Relaxed structures from a DFT study of Ge on Ta's site at the stacking fault on (0001) in TaSi2 (P6222)

They can include metastable forms and reference structures, such as a clean host or a free molecule. Learned potentials proposed many of the starting structures, and made any amorphous part.

A guest at one site (GeSi96Ta47), relaxed in r2SCAN:
144
Lattice="9.5525 0 0 -4.7762 8.2727 0 -1.1941 2.0682 26.3505" pbc="T T T"
Si 1.14 0.664 1.032
Si 5.914 0.666 1.032
Ta -1.188 2.078 1.03
Ta 3.587 2.077 1.031
Si 1.26 3.489 1.032
Si 6.036 3.491 1.028
Si -1.248 4.8 1.03
Si 3.526 4.799 1.028
Ta -3.576 6.214 1.029
Ta 1.198 6.214 1.03
Si -1.129 7.627 1.031
Si 3.648 7.627 1.031
Si 0.006 1.319 3.214
Si 4.782 1.319 3.216
Si 2.402 2.833 3.22
Si 7.17 2.837 3.212
Ta 0.008 4.147 3.215
Ta 4.782 4.145 3.205
Si -2.38 5.46 3.212
Si 2.398 5.455 3.209
Si 0.01 6.977 3.215
Si 4.785 6.975 3.212
Ta -2.379 8.285 3.214
Ta 2.395 8.283 3.211
Si 3.647 0.669 5.407
Si 8.424 0.667 5.397
Ta 1.199 2.079 5.398
Ta 5.98 2.074 5.393
Si -1.251 3.49 5.394
Si 3.537 3.492 5.409
Si 1.276 4.802 5.397
Si 6.032 4.818 5.375
Ta -1.179 6.214 5.395
Ta 3.588 6.219 5.386
Si -3.628 7.631 5.394
Si 1.148 7.617 5.401
Si 1.143 0.668 7.597
Si 5.934 0.658 7.577
Ta -1.186 2.074 7.576
Ta 3.611 2.074 7.606
Si 1.267 3.483 7.577
Si 6.015 3.518 7.558
Si -1.234 4.806 7.58
Si 3.642 4.826 7.612
Ta -3.568 6.227 7.56
Ta 1.226 6.204 7.595
Si -1.114 7.61 7.597
Si 3.656 7.619 7.582
Si 2.323 2.809 9.75
Si -2.394 5.435 9.744
Si 4.782 1.108 9.796
Si 0.006 1.256 9.78
Si 7.288 2.74 9.803
Ge 4.924 3.707 9.84
Ta 0.005 4.132 9.79
Si 2.416 5.438 9.798
Si 0.002 6.908 9.785
Si 4.756 6.974 9.782
Ta -2.39 8.261 9.808
Ta 2.387 8.252 9.789
Ta 1.205 2.095 11.94
Ta 5.962 2.066 11.936
Ta -1.248 6.166 11.933
Si -1.21 3.353 12.016
Si 3.587 3.456 12.047
Si 1.187 4.929 12.011
Si 5.894 4.862 12.036
Ta 3.543 6.216 11.984
Si -3.613 7.468 11.986
Si 1.156 7.475 11.992
Si -1.197 9.08 12.002
Si 3.592 9.061 11.988
Si 2.382 1.36 14.229
Si 7.155 1.356 14.229
Si -0.016 2.781 14.237
Si 4.762 2.792 14.241
Ta 7.155 4.141 14.238
Si -0.018 5.504 14.232
Si -2.408 6.92 14.228
Si 2.365 6.934 14.23
Ta -4.779 8.283 14.217
Ta -0.018 8.279 14.22
Ta 2.358 4.141 14.251
Si 4.761 5.495 14.256
Si 3.595 9.047 16.449
Ta 1.186 2.072 16.497
Ta 5.963 2.077 16.498
Si -1.226 3.38 16.454
Si 3.552 3.377 16.459
Si 1.201 4.916 16.454
Si 5.98 4.913 16.459
Ta -1.208 6.219 16.501
Ta 3.567 6.215 16.503
Si -3.616 7.515 16.452
Si 1.157 7.519 16.452
Si -1.182 9.048 16.451
Si 2.447 2.735 18.647
Si 7.223 2.737 18.648
Ta -0.011 4.146 18.645
Ta 4.766 4.146 18.648
Si -2.465 5.555 18.65
Si 2.31 5.553 18.648
Si 0.06 6.873 18.648
Si 4.837 6.872 18.649
Ta -2.397 8.281 18.645
Ta 2.379 8.282 18.642
Si -4.854 9.691 18.647
Si -0.077 9.692 18.648
Si -0.061 2.73 20.828
Si 4.715 2.729 20.829
Ta -2.393 4.145 20.833
Ta 2.384 4.145 20.832
Si 0.053 5.561 20.828
Si 4.828 5.562 20.829
Si -2.45 6.866 20.829
Si 2.328 6.867 20.828
Ta -4.781 8.282 20.832
Ta -0.005 8.282 20.833
Si -2.336 9.698 20.828
Si 2.44 9.698 20.827
Ta 1.192 2.079 23.017
Ta 5.968 2.078 23.016
Si -1.195 3.389 23.014
Si 3.581 3.388 23.014
Si 1.193 4.905 23.014
Si 5.967 4.906 23.015
Ta -1.196 6.215 23.017
Ta 3.58 6.216 23.017
Si -3.584 7.525 23.014
Si 1.193 7.525 23.015
Si -1.196 9.042 23.015
Si 3.58 9.041 23.014
Si 2.449 2.734 25.198
Si 7.223 2.733 25.198
Ta 0 4.146 25.198
Ta 4.776 4.146 25.198
Si -2.447 5.559 25.198
Si 2.33 5.558 25.198
Si 0.06 6.869 25.198
Si 4.836 6.87 25.197
Ta -2.387 8.282 25.198
Ta 2.389 8.282 25.198
Si -4.834 9.695 25.198
Si -0.058 9.696 25.198

A guest at one site (GeSi96Ta47), relaxed in r2SCAN:
144
Lattice="9.5525 0 0 -4.7762 8.2727 0 -1.1941 2.0682 26.3505" pbc="T T T"
Si 6.035 0.612 1.002
Si 1.164 0.67 1.039
Ta -1.168 2.078 1.041
Ge 4.069 2.347 1.039
Si 1.27 3.443 1.015
Si 6.236 3.599 1.038
Si -1.168 4.839 1.039
Ta -3.56 6.22 1.037
Ta 1.202 6.208 1.039
Si 3.685 7.641 1.039
Si 3.547 4.916 1.073
Si -1.159 7.65 1.062
Si 0.008 1.295 3.239
Si 2.429 2.693 3.222
Si 7.196 2.804 3.249
Ta 0.033 4.106 3.225
Ta 4.803 4.112 3.216
Si -2.362 5.431 3.229
Si 2.395 5.427 3.245
Si 0.005 6.935 3.241
Si 4.776 6.957 3.229
Ta 2.382 8.27 3.234
Si 4.727 1.302 3.277
Ta -2.395 8.247 3.272
Si 8.413 0.643 5.422
Ta 1.192 2.053 5.434
Ta 5.977 2.058 5.424
Si -1.235 3.471 5.422
Si 3.526 3.467 5.416
Si 1.263 4.764 5.425
Si 6.032 4.777 5.416
Ta -1.185 6.187 5.426
Ta 3.58 6.193 5.416
Si -3.643 7.6 5.432
Si 1.138 7.609 5.425
Si 3.629 0.635 5.454
Si 1.131 0.645 7.613
Si 5.91 0.646 7.611
Ta 3.585 2.059 7.619
Ta 8.359 2.056 7.614
Si 1.26 3.465 7.614
Si 6.034 3.467 7.607
Si -1.255 4.778 7.61
Si 3.527 4.781 7.604
Ta 1.195 6.19 7.609
Ta 5.971 6.19 7.612
Si -1.133 7.598 7.615
Si 3.643 7.602 7.608
Si 0.001 1.276 9.79
Si 4.779 1.274 9.792
Si 2.387 2.84 9.794
Si 7.163 2.84 9.79
Ta 0 4.127 9.805
Ta 4.777 4.126 9.803
Si -2.387 5.413 9.789
Si 2.391 5.413 9.787
Si 0.002 6.973 9.792
Si 4.775 6.975 9.789
Ta -2.387 8.261 9.805
Ta 2.39 8.262 9.806
Ta 1.192 2.06 11.941
Ta 5.969 2.061 11.941
Ta -1.196 6.196 11.94
Ta 3.58 6.196 11.939
Si -1.206 3.335 11.992
Si 3.571 3.335 11.992
Si 1.206 4.923 11.992
Si 5.98 4.922 11.991
Si -3.595 7.471 11.992
Si 1.182 7.471 11.993
Si -1.184 9.059 11.992
Si 3.592 9.059 11.992
Si 2.391 1.348 14.224
Si 7.166 1.348 14.223
Si -0.005 2.781 14.222
Si 4.771 2.78 14.224
Ta 2.387 4.132 14.206
Ta 7.162 4.132 14.206
Si 0.003 5.484 14.222
Si 4.778 5.483 14.222
Si -2.394 6.917 14.222
Si 2.383 6.916 14.222
Ta -0.001 8.268 14.206
Ta 4.775 8.269 14.206
Si -1.22 3.37 16.44
Si 3.556 3.371 16.439
Si 1.217 4.904 16.438
Si 5.992 4.904 16.439
Si -3.609 7.507 16.439
Si 1.168 7.506 16.438
Si -1.171 9.041 16.439
Si 3.605 9.04 16.439
Ta 1.193 2.069 16.486
Ta 5.969 2.07 16.487
Ta -1.196 6.205 16.486
Ta 3.581 6.205 16.486
Si 2.454 2.731 18.632
Si 7.229 2.73 18.637
Ta -0.005 4.141 18.629
Ta 4.772 4.141 18.631
Si -2.461 5.552 18.635
Si 2.314 5.553 18.633
Si 0.064 6.87 18.634
Si 4.841 6.867 18.636
Ta -2.393 8.277 18.63
Ta 2.383 8.278 18.63
Si -4.85 9.687 18.635
Si -0.072 9.689 18.638
Si -0.066 2.725 20.812
Si 4.714 2.732 20.821
Ta 2.384 4.142 20.813
Ta 7.156 4.144 20.82
Si 0.047 5.559 20.811
Si 4.828 5.559 20.818
Si -2.456 6.865 20.815
Si 2.325 6.861 20.814
Ta -0.008 8.28 20.822
Ta 4.769 8.279 20.818
Si -2.336 9.699 20.811
Si 2.439 9.694 20.818
Ta 1.183 2.073 22.995
Ta 5.963 2.071 23.012
Si -1.207 3.384 22.998
Si 3.574 3.387 23.013
Si 1.173 4.893 22.975
Si 5.962 4.903 23.013
Ta -1.202 6.22 23.002
Ta 3.579 6.213 23.005
Si -3.58 7.534 23.007
Si 1.191 7.519 23.004
Si 3.573 9.031 23.007
Si -1.21 9.052 23.003
Si 7.221 2.725 25.2
Si 2.353 2.824 25.208
Ta -0.024 4.142 25.156
Ta 4.771 4.17 25.212
Si 2.3 5.51 25.153
Si -2.445 5.578 25.2
Si 0.039 6.876 25.187
Si 4.834 6.896 25.179
Ta -2.396 8.315 25.202
Ta 2.384 8.268 25.194
Si -4.842 9.699 25.19
Si -0.069 9.7 25.184

A guest at one site (GeSi96Ta47), relaxed in r2SCAN:
144
Lattice="9.5525 0 0 -4.7762 8.2727 0 -1.1941 2.0682 26.3505" pbc="T T T"
Si 1.136 0.655 1.036
Si 6.002 0.756 1.029
Ta 3.586 2.102 1.024
Si 1.248 3.511 1.037
Si -1.236 4.806 1.049
Ta 1.2 6.248 1.035
Ta 5.971 6.199 1.042
Si 3.645 7.631 1.047
Ta -1.173 2.074 1.081
Si 6.054 3.439 1.084
Si 3.522 4.827 1.057
Si -1.128 7.632 1.053
Si 0.011 1.317 3.239
Si 4.782 1.32 3.223
Si 2.395 2.835 3.223
Ta 4.778 4.146 3.234
Ta 0.006 4.152 3.237
Si -2.387 5.452 3.232
Si 2.383 5.467 3.23
Si 0.014 6.984 3.234
Si 4.784 6.963 3.23
Ta -2.382 8.276 3.227
Ta 2.397 8.278 3.244
Si 7.183 2.825 3.261
Si 3.645 0.666 5.413
Si 8.424 0.659 5.422
Ta 1.201 2.076 5.415
Ta 5.971 2.075 5.422
Si -1.245 3.49 5.423
Si 3.527 3.489 5.416
Si 1.262 4.799 5.418
Si 6.034 4.796 5.42
Ta -1.188 6.213 5.412
Ta 3.587 6.212 5.417
Si -3.638 7.624 5.416
Si 1.137 7.629 5.423
Si 1.137 0.664 7.6
Si 5.912 0.664 7.605
Ta -1.191 2.075 7.605
Ta 3.584 2.074 7.604
Si 1.257 3.483 7.602
Si 6.034 3.484 7.604
Si -1.251 4.803 7.603
Si 3.525 4.8 7.601
Ta -3.579 6.211 7.606
Ta 1.197 6.21 7.605
Si -1.132 7.621 7.6
Si 3.645 7.619 7.602
Si 0.001 1.288 9.782
Si 4.778 1.289 9.783
Si 2.388 2.852 9.784
Si 7.163 2.851 9.784
Ta 0.001 4.138 9.798
Ta 4.777 4.138 9.797
Si -2.387 5.424 9.783
Si 2.39 5.425 9.782
Si -0.001 6.989 9.784
Si 4.775 6.987 9.784
Ta -2.387 8.275 9.797
Ta 2.389 8.274 9.798
Ta 1.195 2.067 11.932
Ta 5.971 2.066 11.933
Ta -1.194 6.203 11.933
Ta 3.582 6.203 11.933
Si -1.205 3.341 11.984
Si 3.572 3.341 11.984
Si 1.206 4.93 11.985
Si 5.982 4.929 11.985
Si -3.592 7.478 11.985
Si 1.184 7.478 11.985
Si -1.182 9.065 11.985
Si 3.594 9.066 11.985
Si 2.39 1.347 14.215
Si 7.165 1.347 14.215
Si -0.005 2.779 14.215
Si 4.772 2.778 14.216
Ta 2.387 4.13 14.199
Ta 7.163 4.131 14.198
Si 0.002 5.482 14.215
Si 4.777 5.483 14.214
Si -2.394 6.915 14.216
Si 2.384 6.914 14.216
Ta -0.002 8.266 14.199
Ta 4.775 8.266 14.198
Si -1.222 3.36 16.432
Si 3.553 3.359 16.43
Si 1.215 4.895 16.432
Si 5.991 4.895 16.429
Si -3.613 7.497 16.435
Si 1.165 7.497 16.433
Si -1.175 9.028 16.431
Si 3.603 9.03 16.433
Ta 1.189 2.059 16.478
Ta 5.966 2.059 16.478
Ta -1.197 6.196 16.478
Ta 3.578 6.195 16.479
Si 2.454 2.715 18.626
Si 7.231 2.714 18.624
Ta -0.005 4.125 18.622
Ta 4.77 4.128 18.616
Si -2.465 5.536 18.622
Si 2.314 5.538 18.63
Si 0.066 6.848 18.627
Si 4.836 6.851 18.633
Ta -2.393 8.26 18.626
Ta 2.383 8.26 18.624
Si -4.849 9.673 18.629
Si -0.072 9.668 18.623
Si -0.054 2.71 20.811
Si 4.73 2.702 20.78
Ta 2.379 4.127 20.811
Ta 7.164 4.123 20.8
Si 0.035 5.544 20.812
Si 4.827 5.54 20.818
Si -2.457 6.832 20.809
Si 2.326 6.844 20.818
Ta -0.011 8.258 20.809
Ta 4.774 8.263 20.819
Si -2.337 9.68 20.809
Si 2.442 9.672 20.803
Ta 5.975 2.044 22.967
Ta 1.198 2.068 23.005
Si -1.205 3.365 22.998
Si 3.628 3.372 22.958
Si 5.928 4.764 23.014
Si 1.161 4.874 22.987
Ta -1.23 6.174 23.013
Ta 3.552 6.183 23.023
Si -3.592 7.498 22.992
Si 1.165 7.502 23.008
Si -1.2 9.006 22.996
Si 3.58 9.027 23.008
Si 2.323 2.681 25.234
Si 7.191 2.741 25.198
Ta -0.029 4.148 25.196
Ge 4.288 4.417 25.194
Si -2.467 5.512 25.223
Si 2.121 5.668 25.197
Si -0.029 6.91 25.198
Si 4.808 6.988 25.162
Ta -2.399 8.277 25.199
Ta 2.362 8.29 25.2
Si -4.882 9.71 25.198
Si -0.037 9.719 25.176
